Mg2TaCu3 (P-3m1)

This crystal was derived from Mg2TaRh3 (P-3m1; itself a constructed crystal) by replacing Rh by Cu.

We optimised the atoms and lattice with plane-wave r2SCAN in our DFT code, keeping the symmetry. For comparison we relaxed it with PBEsol (our DFT code).

Computing times, on virtual CPUs of a shared AMD EPYC server
Method | k-points | One run
r2SCAN (our DFT code) | 10×10×7 | 33 s on 1 CPU
PBEsol (our DFT code) | 10×10×7 | 31 s on 1 CPU
LAK (VASP) | 10×10×7 | not given
OFR2 (VASP) | 10×10×7 | not given
HSE06 (our DFT code) | 8×8×6 | 39 s on 4 CPUs
RPA@r2SCAN (VASP) | n/a | not given
One run is the wall time to compute the 6-atom cell from scratch, at fixed geometry with those k-points, plus any analysis of its bands, orbitals and charges, which differs between methods. The RPA's time for a cell covers about twenty starts of its program, on the primitive cell and several k-meshes, which count as one run.

The plasma energy is the unscreened one, from the bands' slopes on the Fermi surface, which was sampled on a fine grid of its own, and not on the k-mesh. It is not the plasmon's energy, which is shifted by transitions between bands. Among metals that have been measured, Drude fits to optical data mostly come within 10% of such values for simple and noble metals. They are up to about 40% lower for transition metals and their compounds, and lower still for strongly correlated ones. The mean over directions is a root mean square. Spin-orbit coupling can matter with Ta: in tests on metals with 5d elements, it lowered the plasma energy by 5% typically and 17% at most. The resistivity is only the part that phonons cause in a perfect, ordered crystal, by the Boltzmann equation with harmonic phonons and no thermal expansion. In tests, half of 74 compounds measured 1.1 to 2 times r2SCAN's value, or 1.2 to 2.1 times PBEsol's, in part from their defects. A quarter measured more, carbides often several times as much, and a few about a third less than was computed. Spin-orbit coupling is left out, and can matter with Ta: in tests with Ta, W, Re, Ir and Pt, leaving it out put the resistivity 4 to 36% low. The mean over directions is the inverse of the mean conductivity, and is near a polycrystal's value.

Formation energy (eV/atom): r2SCAN gives 0.060, PBEsol gives 0.060
Volume per atom (Å³): r2SCAN gives 14.84, PBEsol gives 14.68
Resistivity from phonons at 300 K (mean over directions), in μΩ cm: r2SCAN gives 23.2, PBEsol gives 23.1
Drude plasma energy (mean over directions), in eV: r2SCAN gives 3.91, PBEsol gives 3.87

It has no band gap in r2SCAN. It has none in HSE06 either.

At 0 K, r2SCAN finds no imaginary vibration in a supercell of 192 atoms. In r2SCAN it is unstable against its elements. The RPA's numerical error is about 5 meV per atom in a crystal with a clear gap and 15 in one without, or at times three times that, so it doesn't resolve smaller differences. In RPA@r2SCAN (VASP), at the r2SCAN geometry, this crystal's formation energy from the elements is 0.061 eV/atom.

The crystal is trigonal (P-3m1). Its primitive cell in fractional coordinates:
a, b, c = 4.381, 4.381, 5.358 Å; α, β, γ = 90°, 90°, 120°
Mg 0.3333 0.6667 0.3427
Mg 0.6667 0.3333 0.6573
Cu 0 0 0.5
Cu 0.3333 0.6667 0.8543
Cu 0.6667 0.3333 0.1457
Ta 0 0 0